Relaxed crystal structures

CoIn8(PF6)7F6 (P-1), relaxed in r2SCAN:
{"group": "P-1", "cell": {"a": 10.574, "b": 10.893, "c": 11.175, "alpha": 61.33, "beta": 61.93, "gamma": 62.12}, "sites": [["Co", "1a", 0, 0, 0], ["In", "2i", 0.1697, 0.8022, 0.8346], ["In", "2i", 0.2492, 0.2496, 0.2537], ["In", "2i", 0.2505, 0.2484, 0.7422], ["In", "2i", 0.2618, 0.744, 0.2533], ["P", "1b", 0, 0, 0.5], ["P", "1c", 0, 0.5, 0], ["P", "1d", 0.5, 0, 0], ["P", "1e", 0.5, 0.5, 0], ["P", "1f", 0.5, 0, 0.5], ["P", "1g", 0, 0.5, 0.5], ["P", "1h", 0.5, 0.5, 0.5], ["F", "2i", 0.0001, 0.5244, 0.632], ["F", "2i", 0.0191, 0.9606, 0.6531], ["F", "2i", 0.0221, 0.6192, 0.8394], ["F", "2i", 0.0251, 0.3263, 0.591], ["F", "2i", 0.0248, 0.8294, 0.5384], ["F", "2i", 0.067, 0.5799, 0.0391], ["F", "2i", 0.0677, 0.0941, 0.0477], ["F", "2i", 0.1312, 0.029, 0.8128], ["F", "2i", 0.1462, 0.8186, 0.0381], ["F", "2i", 0.1675, 0.3943, 0.947], ["F", "2i", 0.1786, 0.9717, 0.4227], ["F", "2i", 0.1807, 0.4673, 0.432], ["F", "2i", 0.3191, 0.5346, 0.5673], ["F", "2i", 0.3361, 0.0509, 0.113], ["F", "2i", 0.3385, 0.5233, 0.1237], ["F", "2i", 0.3521, 0.1439, 0.4977], ["F", "2i", 0.3931, 0.8948, 0.607], ["F", "2i", 0.4274, 0.6483, 0.8821], ["F", "2i", 0.4277, 0.9446, 0.9432], ["F", "2i", 0.4578, 0.4013, 0.9627], ["F", "2i", 0.4643, 0.162, 0.8803], ["F", "2i", 0.4773, 0.6753, 0.4315], ["F", "2i", 0.4935, 0.9917, 0.3626], ["F", "2i", 0.4957, 0.505, 0.3546]]}

FeIn8(PF6)7F6 (P1), relaxed in r2SCAN:
{"group": "P1", "cell": {"a": 10.999, "b": 10.963, "c": 11.372, "alpha": 120.27, "beta": 119.62, "gamma": 61.31}, "sites": [["In", "1a", 0, 0, 0], ["In", "1a", -0.0013, 0.0086, 0.5119], ["In", "1a", 0.0735, 0.426, 0.0995], ["In", "1a", -0.0177, 0.5043, 0.4917], ["In", "1a", 0.5076, -0.0083, -0.0252], ["In", "1a", 0.4525, 0.0309, 0.4875], ["In", "1a", 0.4767, 0.506, -0.0287], ["In", "1a", 0.4946, 0.4737, 0.4825], ["Fe", "1a", 0.2808, 0.1961, 0.2354], ["P", "1a", 0.2352, 0.2586, 0.7375], ["P", "1a", 0.1907, 0.6952, 0.1915], ["P", "1a", 0.2427, 0.7556, 0.7327], ["P", "1a", 0.7425, 0.2526, 0.2393], ["P", "1a", 0.7849, 0.3072, 0.7926], ["P", "1a", 0.7642, 0.728, 0.2248], ["P", "1a", 0.7418, 0.7496, 0.7195], ["F", "1a", 0.1155, 0.1984, 0.0439], ["F", "1a", 0.4108, 0.2496, 0.4248], ["F", "1a", 0.4128, 0.0345, 0.1484], ["F", "1a", 0.1057, 0.4022, 0.2839], ["F", "1a", 0.302, 0.3373, 0.1863], ["F", "1a", 0.214, 0.0905, 0.2659], ["F", "1a", 0.0611, 0.2858, 0.6691], ["F", "1a", 0.4114, 0.2287, 0.8023], ["F", "1a", 0.2636, 0.0801, 0.6672], ["F", "1a", 0.2095, 0.4348, 0.8041], ["F", "1a", 0.233, 0.2522, 0.5894], ["F", "1a", 0.2391, 0.2627, 0.8829], ["F", "1a", 0.0301, 0.8099, 0.1714], ["F", "1a", 0.3479, 0.571, 0.2037], ["F", "1a", 0.1149, 0.5614, 0.0432], ["F", "1a", 0.2591, 0.8144, 0.3349], ["F", "1a", 0.2121, 0.7339, 0.0867], ["F", "1a", 0.1627, 0.6392, 0.2837], ["F", "1a", 0.0673, 0.7842, 0.6688], ["F", "1a", 0.4181, 0.7265, 0.7966], ["F", "1a", 0.2709, 0.5777, 0.6651], ["F", "1a", 0.2148, 0.9328, 0.8], ["F", "1a", 0.2363, 0.7501, 0.5847], ["F", "1a", 0.2493, 0.7607, 0.8808], ["F", "1a", 0.6081, 0.2803, 0.0961], ["F", "1a", 0.877, 0.2249, 0.3832], ["F", "1a", 0.7939, 0.0779, 0.1478], ["F", "1a", 0.6907, 0.4272, 0.3312], ["F", "1a", 0.8479, 0.2807, 0.2007], ["F", "1a", 0.6381, 0.2235, 0.2794], ["F", "1a", 0.6516, 0.2424, 0.7192], ["F", "1a", 0.93, 0.3778, 0.8757], ["F", "1a", 0.9023, 0.1444, 0.7731], ["F", "1a", 0.677, 0.4727, 0.8154], ["F", "1a", 0.776, 0.2932, 0.6413], ["F", "1a", 0.807, 0.3251, 0.9512], ["F", "1a", 0.6282, 0.7215, 0.0774], ["F", "1a", 0.911, 0.7231, 0.3636], ["F", "1a", 0.8772, 0.6092, 0.1185], ["F", "1a", 0.6619, 0.8348, 0.3218], ["F", "1a", 0.7799, 0.863, 0.2211], ["F", "1a", 0.7582, 0.5821, 0.2202], ["F", "1a", 0.5657, 0.7798, 0.652], ["F", "1a", 0.918, 0.7201, 0.7849], ["F", "1a", 0.7681, 0.5726, 0.6471], ["F", "1a", 0.7155, 0.9274, 0.7898], ["F", "1a", 0.7386, 0.7475, 0.5735], ["F", "1a", 0.7458, 0.7522, 0.864]]}

FeIn8(PF6)7F6 (P1), relaxed in PBE0:
{"group": "P1", "cell": {"a": 11.449, "b": 11.539, "c": 12.329, "alpha": 120.14, "beta": 120.63, "gamma": 60.57}, "sites": [["In", "1a", 0, 0, 0], ["In", "1a", -0.0141, 0.0686, 0.5313], ["In", "1a", -0.0229, 0.5299, -0.0182], ["In", "1a", 0.0514, 0.474, 0.3838], ["In", "1a", 0.4598, 0.0651, 0.0196], ["In", "1a", 0.4768, 0.0346, 0.4985], ["In", "1a", 0.4765, 0.5018, -0.0396], ["In", "1a", 0.4676, 0.5515, 0.5013], ["Fe", "1a", 0.2552, 0.2441, 0.2478], ["P", "1a", 0.2438, 0.2732, 0.7709], ["P", "1a", 0.2304, 0.7731, 0.2523], ["P", "1a", 0.1824, 0.7248, 0.7049], ["P", "1a", 0.7813, 0.3303, 0.2939], ["P", "1a", 0.7317, 0.2743, 0.7465], ["P", "1a", 0.7546, 0.7528, 0.2557], ["P", "1a", 0.7048, 0.7826, 0.7898], ["F", "1a", 0.0512, 0.3883, 0.1909], ["F", "1a", 0.4245, 0.1416, 0.3474], ["F", "1a", 0.1929, 0.0967, 0.1022], ["F", "1a", 0.2574, 0.4403, 0.4021], ["F", "1a", 0.3359, 0.2709, 0.1676], ["F", "1a", 0.1567, 0.2631, 0.3592], ["F", "1a", 0.0755, 0.3198, 0.6871], ["F", "1a", 0.4127, 0.2263, 0.8581], ["F", "1a", 0.2634, 0.1184, 0.6583], ["F", "1a", 0.2245, 0.4274, 0.8855], ["F", "1a", 0.2763, 0.3274, 0.6957], ["F", "1a", 0.2131, 0.2179, 0.8489], ["F", "1a", 0.0814, 0.7811, 0.127], ["F", "1a", 0.3786, 0.7654, 0.3778], ["F", "1a", 0.2302, 0.6303, 0.2462], ["F", "1a", 0.2295, 0.9163, 0.2582], ["F", "1a", 0.3177, 0.6814, 0.1507], ["F", "1a", 0.1424, 0.8655, 0.3541], ["F", "1a", 0.0252, 0.8316, 0.6911], ["F", "1a", 0.3344, 0.6051, 0.7086], ["F", "1a", 0.1051, 0.5894, 0.5926], ["F", "1a", 0.253, 0.8461, 0.8062], ["F", "1a", 0.1725, 0.7387, 0.5772], ["F", "1a", 0.1874, 0.6968, 0.8217], ["F", "1a", 0.6501, 0.4469, 0.2318], ["F", "1a", 0.9207, 0.2223, 0.3629], ["F", "1a", 0.6944, 0.2215, 0.2123], ["F", "1a", 0.8778, 0.45, 0.3838], ["F", "1a", 0.8409, 0.2733, 0.1779], ["F", "1a", 0.7318, 0.3977, 0.418], ["F", "1a", 0.571, 0.293, 0.7209], ["F", "1a", 0.8922, 0.2563, 0.7724], ["F", "1a", 0.7503, 0.1146, 0.6438], ["F", "1a", 0.7126, 0.4347, 0.8492], ["F", "1a", 0.6706, 0.3291, 0.6246], ["F", "1a", 0.7927, 0.2199, 0.8684], ["F", "1a", 0.6148, 0.8212, 0.1526], ["F", "1a", 0.9111, 0.6756, 0.3693], ["F", "1a", 0.7469, 0.5964, 0.1623], ["F", "1a", 0.7791, 0.9005, 0.3595], ["F", "1a", 0.8568, 0.7314, 0.1906], ["F", "1a", 0.6687, 0.7665, 0.3318], ["F", "1a", 0.5341, 0.817, 0.74], ["F", "1a", 0.8758, 0.7449, 0.8414], ["F", "1a", 0.7211, 0.6173, 0.7017], ["F", "1a", 0.6891, 0.9458, 0.8805], ["F", "1a", 0.6847, 0.8108, 0.6663], ["F", "1a", 0.7251, 0.7527, 0.9151]]}

MnIn8(PF6)7F6 (P1), relaxed in r2SCAN:
{"group": "P1", "cell": {"a": 10.656, "b": 10.792, "c": 11.037, "alpha": 116.79, "beta": 116.31, "gamma": 61.23}, "sites": [["In", "1a", 0, 0, 0], ["In", "1a", 0.0089, 0.0006, 0.4996], ["In", "1a", 0.0297, 0.4534, 0.0446], ["In", "1a", 0.0135, 0.4961, 0.509], ["In", "1a", 0.4943, 0.0019, 0.0016], ["In", "1a", 0.4892, 0.0077, 0.4754], ["In", "1a", 0.4949, 0.5069, 0.0079], ["In", "1a", 0.4967, 0.4947, 0.4977], ["Mn", "1a", 0.252, 0.2486, 0.2508], ["P", "1a", 0.2387, 0.2662, 0.7626], ["P", "1a", 0.2448, 0.7453, 0.2469], ["P", "1a", 0.2496, 0.7517, 0.7489], ["P", "1a", 0.7522, 0.25, 0.2522], ["P", "1a", 0.7551, 0.2637, 0.7555], ["P", "1a", 0.7687, 0.735, 0.2348], ["P", "1a", 0.7473, 0.7543, 0.7478], ["F", "1a", 0.0466, 0.3512, 0.1864], ["F", "1a", 0.4484, 0.1561, 0.3019], ["F", "1a", 0.2306, 0.095, 0.0935], ["F", "1a", 0.2655, 0.4096, 0.4016], ["F", "1a", 0.263, 0.336, 0.145], ["F", "1a", 0.2273, 0.1727, 0.3486], ["F", "1a", 0.0961, 0.26, 0.6229], ["F", "1a", 0.3784, 0.2718, 0.9046], ["F", "1a", 0.2984, 0.0887, 0.7222], ["F", "1a", 0.1752, 0.4437, 0.8054], ["F", "1a", 0.3322, 0.2556, 0.6748], ["F", "1a", 0.1416, 0.2771, 0.853], ["F", "1a", 0.0673, 0.8344, 0.2064], ["F", "1a", 0.4232, 0.6565, 0.287], ["F", "1a", 0.2208, 0.6053, 0.107], ["F", "1a", 0.2683, 0.8849, 0.3869], ["F", "1a", 0.2634, 0.8145, 0.1552], ["F", "1a", 0.2281, 0.6751, 0.3385], ["F", "1a", 0.1082, 0.7432, 0.6074], ["F", "1a", 0.3908, 0.7599, 0.8906], ["F", "1a", 0.326, 0.5731, 0.6983], ["F", "1a", 0.1732, 0.93, 0.7998], ["F", "1a", 0.3329, 0.7648, 0.6658], ["F", "1a", 0.166, 0.7383, 0.832], ["F", "1a", 0.572, 0.3231, 0.1989], ["F", "1a", 0.9323, 0.1765, 0.3055], ["F", "1a", 0.7469, 0.1016, 0.1185], ["F", "1a", 0.7575, 0.3981, 0.3856], ["F", "1a", 0.7667, 0.3196, 0.1582], ["F", "1a", 0.7376, 0.18, 0.3459], ["F", "1a", 0.6159, 0.2406, 0.6175], ["F", "1a", 0.9012, 0.2872, 0.9009], ["F", "1a", 0.8481, 0.0885, 0.7152], ["F", "1a", 0.6686, 0.4393, 0.8024], ["F", "1a", 0.8288, 0.2826, 0.6687], ["F", "1a", 0.6886, 0.2447, 0.8489], ["F", "1a", 0.5886, 0.798, 0.1819], ["F", "1a", 0.9508, 0.6661, 0.2829], ["F", "1a", 0.7706, 0.5921, 0.0889], ["F", "1a", 0.7715, 0.8722, 0.3786], ["F", "1a", 0.7737, 0.8252, 0.1555], ["F", "1a", 0.7642, 0.6413, 0.3112], ["F", "1a", 0.6059, 0.7489, 0.6061], ["F", "1a", 0.8884, 0.7601, 0.8892], ["F", "1a", 0.8246, 0.5763, 0.6914], ["F", "1a", 0.6698, 0.9329, 0.8038], ["F", "1a", 0.83, 0.7739, 0.6679], ["F", "1a", 0.6641, 0.7353, 0.8272]]}

In8Ru(PF6)7F6 (P-1), relaxed in r2SCAN:
{"group": "P-1", "cell": {"a": 10.678, "b": 10.863, "c": 10.888, "alpha": 64.59, "beta": 63.98, "gamma": 62.08}, "sites": [["In", "2i", 0.2446, 0.249, 0.2523], ["In", "2i", 0.2489, 0.7487, 0.2487], ["In", "2i", 0.2505, 0.7537, 0.7502], ["In", "2i", 0.2548, 0.2542, 0.7427], ["Ru", "1a", 0, 0, 0], ["P", "1b", 0, 0, 0.5], ["P", "1c", 0, 0.5, 0], ["P", "1d", 0.5, 0, 0], ["P", "1e", 0.5, 0.5, 0], ["P", "1f", 0.5, 0, 0.5], ["P", "1g", 0, 0.5, 0.5], ["P", "1h", 0.5, 0.5, 0.5], ["F", "2i", 0.0086, 0.0904, 0.1079], ["F", "2i", 0.0166, 0.5819, 0.083], ["F", "2i", 0.0235, 0.6297, 0.8538], ["F", "2i", 0.0274, 0.1555, 0.8369], ["F", "2i", 0.0786, 0.0289, 0.5774], ["F", "2i", 0.0788, 0.8265, 0.559], ["F", "2i", 0.0807, 0.5226, 0.5804], ["F", "2i", 0.0858, 0.3266, 0.5458], ["F", "2i", 0.1359, 0.5159, 0.3542], ["F", "2i", 0.1413, 0.0037, 0.3575], ["F", "2i", 0.1772, 0.4141, 0.9596], ["F", "2i", 0.2056, 0.9014, 0.9567], ["F", "2i", 0.3214, 0.075, 0.0457], ["F", "2i", 0.3215, 0.5757, 0.0481], ["F", "2i", 0.3554, 0.9997, 0.6397], ["F", "2i", 0.3568, 0.4997, 0.641], ["F", "2i", 0.4189, 0.478, 0.4195], ["F", "2i", 0.4211, 0.9782, 0.4173], ["F", "2i", 0.4273, 0.6744, 0.4413], ["F", "2i", 0.4276, 0.1744, 0.4413], ["F", "2i", 0.487, 0.4216, 0.9109], ["F", "2i", 0.4865, 0.8599, 0.1376], ["F", "2i", 0.4875, 0.3621, 0.1398], ["F", "2i", 0.4909, 0.9243, 0.9061]]}

In8Mo(PF6)7F6 (P-1), relaxed in r2SCAN:
{"group": "P-1", "cell": {"a": 10.664, "b": 10.75, "c": 11.338, "alpha": 63.3, "beta": 62.71, "gamma": 62.37}, "sites": [["In", "2i", 0.246, 0.7517, 0.7415], ["In", "2i", 0.2476, 0.2569, 0.7379], ["In", "2i", 0.2568, 0.7433, 0.2575], ["In", "2i", 0.2585, 0.2481, 0.2538], ["Mo", "1a", 0, 0, 0], ["P", "1b", 0, 0, 0.5], ["P", "1c", 0, 0.5, 0], ["P", "1d", 0.5, 0, 0], ["P", "1e", 0.5, 0.5, 0], ["P", "1f", 0.5, 0, 0.5], ["P", "1g", 0, 0.5, 0.5], ["P", "1h", 0.5, 0.5, 0.5], ["F", "2i", 0.0004, 0.5069, 0.6399], ["F", "2i", 0.0022, 0.0149, 0.6353], ["F", "2i", 0.0173, 0.8273, 0.5792], ["F", "2i", 0.0224, 0.326, 0.5702], ["F", "2i", 0.0576, 0.3438, 0.1111], ["F", "2i", 0.0657, 0.5762, 0.0428], ["F", "2i", 0.075, 0.8153, 0.127], ["F", "2i", 0.0824, 0.0869, 0.0418], ["F", "2i", 0.1585, 0.459, 0.8802], ["F", "2i", 0.1793, 0.4629, 0.4374], ["F", "2i", 0.1794, 0.958, 0.4376], ["F", "2i", 0.1799, 0.9534, 0.8517], ["F", "2i", 0.3204, 0.0508, 0.5532], ["F", "2i", 0.3209, 0.5386, 0.5661], ["F", "2i", 0.3466, 0.0333, 0.127], ["F", "2i", 0.3479, 0.5278, 0.1298], ["F", "2i", 0.4292, 0.9294, 0.9565], ["F", "2i", 0.4306, 0.4291, 0.9554], ["F", "2i", 0.4309, 0.6615, 0.9014], ["F", "2i", 0.4354, 0.1607, 0.8975], ["F", "2i", 0.4789, 0.6736, 0.4216], ["F", "2i", 0.4922, 0.1706, 0.416], ["F", "2i", 0.4953, 0.4848, 0.3663], ["F", "2i", 0.4964, 0.0182, 0.6361]]}

In8W(PF6)7F6 (P-1), relaxed in r2SCAN:
{"group": "P-1", "cell": {"a": 10.637, "b": 10.922, "c": 11.201, "alpha": 90.58, "beta": 117.04, "gamma": 118.29}, "sites": [["In", "2i", 0.0109, 0.7474, 0.2607], ["In", "2i", 0.0122, 0.2586, 0.2586], ["In", "2i", 0.4861, 0.2466, 0.7448], ["In", "2i", 0.4886, 0.7466, 0.7428], ["W", "1a", 0, 0, 0], ["P", "1b", 0, 0, 0.5], ["P", "1c", 0, 0.5, 0], ["P", "1d", 0.5, 0, 0], ["P", "1e", 0.5, 0.5, 0], ["P", "1f", 0.5, 0, 0.5], ["P", "1g", 0, 0.5, 0.5], ["P", "1h", 0.5, 0.5, 0.5], ["F", "2i", 0.0615, 0.5534, 0.891], ["F", "2i", 0.082, 0.088, 0.8839], ["F", "2i", 0.095, 0.1731, 0.5673], ["F", "2i", 0.0988, 0.6735, 0.5666], ["F", "2i", 0.1012, 0.4194, 0.0438], ["F", "2i", 0.1074, 0.528, 0.4261], ["F", "2i", 0.11, 0.0324, 0.4284], ["F", "2i", 0.1237, 0.9122, 0.052], ["F", "2i", 0.1407, 0.4931, 0.6372], ["F", "2i", 0.1416, 0.9946, 0.638], ["F", "2i", 0.1642, 0.6469, 0.1226], ["F", "2i", 0.1917, 0.1682, 0.1534], ["F", "2i", 0.3383, 0.8461, 0.8857], ["F", "2i", 0.3398, 0.3664, 0.861], ["F", "2i", 0.3506, 0.4931, 0.3586], ["F", "2i", 0.3613, 0.0109, 0.3643], ["F", "2i", 0.3874, 0.07, 0.9562], ["F", "2i", 0.3917, 0.9703, 0.5731], ["F", "2i", 0.3964, 0.4761, 0.577], ["F", "2i", 0.3989, 0.8269, 0.4295], ["F", "2i", 0.4069, 0.5877, 0.9646], ["F", "2i", 0.4103, 0.3263, 0.4466], ["F", "2i", 0.4176, 0.4266, 0.0913], ["F", "2i", 0.4532, 0.9506, 0.1176]]}
